Relaxed crystal structures

AgI3O8 (I-4), relaxed in r2SCAN+rVV10:
{"group": "I-4", "cell": {"a": 8.06, "c": 23.056}, "sites": [["Ag", "4e", 0, 0, 0.1306], ["Ag", "4f", 0, 0.5, 0.116], ["I", "4e", 0, 0, 0.3466], ["I", "4f", 0, 0.5, 0.5987], ["I", "8g", 0.2227, 0.25, 0.2217], ["I", "8g", 0.2316, 0.2556, 0.4741], ["O", "8g", 0.0036, 0.2704, 0.2084], ["O", "8g", 0.0122, 0.2377, 0.4611], ["O", "8g", 0.046, 0.8329, 0.7044], ["O", "8g", 0.0556, 0.669, 0.9508], ["O", "8g", 0.0613, 0.7679, 0.0695], ["O", "8g", 0.0701, 0.7414, 0.8237], ["O", "8g", 0.0851, 0.7604, 0.3389], ["O", "8g", 0.0954, 0.7334, 0.5891]]}

BiIO4 (C2221), relaxed in r2SCAN+rVV10:
{"group": "C222_1", "cell": {"a": 7.199, "b": 6.63, "c": 7.621}, "sites": [["I", "4a", 0.029, 0, 0], ["Bi", "4b", 0, 0.4845, 0.25], ["O", "8c", 0.184, 0.0471, 0.1879], ["O", "8c", 0.5519, 0.2052, 0.0444]]}

InIO4 (Cmcm), relaxed in r2SCAN+rVV10:
{"group": "Cmcm", "cell": {"a": 6.619, "b": 6.972, "c": 6.944}, "sites": [["In", "4a", 0, 0, 0], ["I", "4c", 0, 0.4779, 0.25], ["O", "8f", 0, 0.3084, 0.0465], ["O", "8g", 0.1957, 0.9607, 0.25]]}

YIO4 (Cmcm), relaxed in r2SCAN+rVV10:
{"group": "Cmcm", "cell": {"a": 6.708, "b": 7.15, "c": 7.23}, "sites": [["Y", "4a", 0, 0, 0], ["I", "4c", 0, 0.4775, 0.25], ["O", "8f", 0, 0.3126, 0.0545], ["O", "8g", 0.2028, 0.9648, 0.25]]}

LaIO4 (C2221), relaxed in r2SCAN+rVV10:
{"group": "C222_1", "cell": {"a": 7.34, "b": 6.699, "c": 7.721}, "sites": [["I", "4a", 0.0227, 0, 0], ["La", "4b", 0, 0.4615, 0.25], ["O", "8c", 0.178, 0.0342, 0.1856], ["O", "8c", 0.5372, 0.2074, 0.0281]]}

KIO3 (R3c), relaxed in r2SCAN+rVV10:
{"group": "R3c", "cell": {"a": 6.256, "c": 15.132}, "sites": [["K", "6a", 0, 0, 0.255], ["I", "6a", 0, 0, 0.003], ["O", "18b", 0.2875, 0.2031, -0.0541]]}
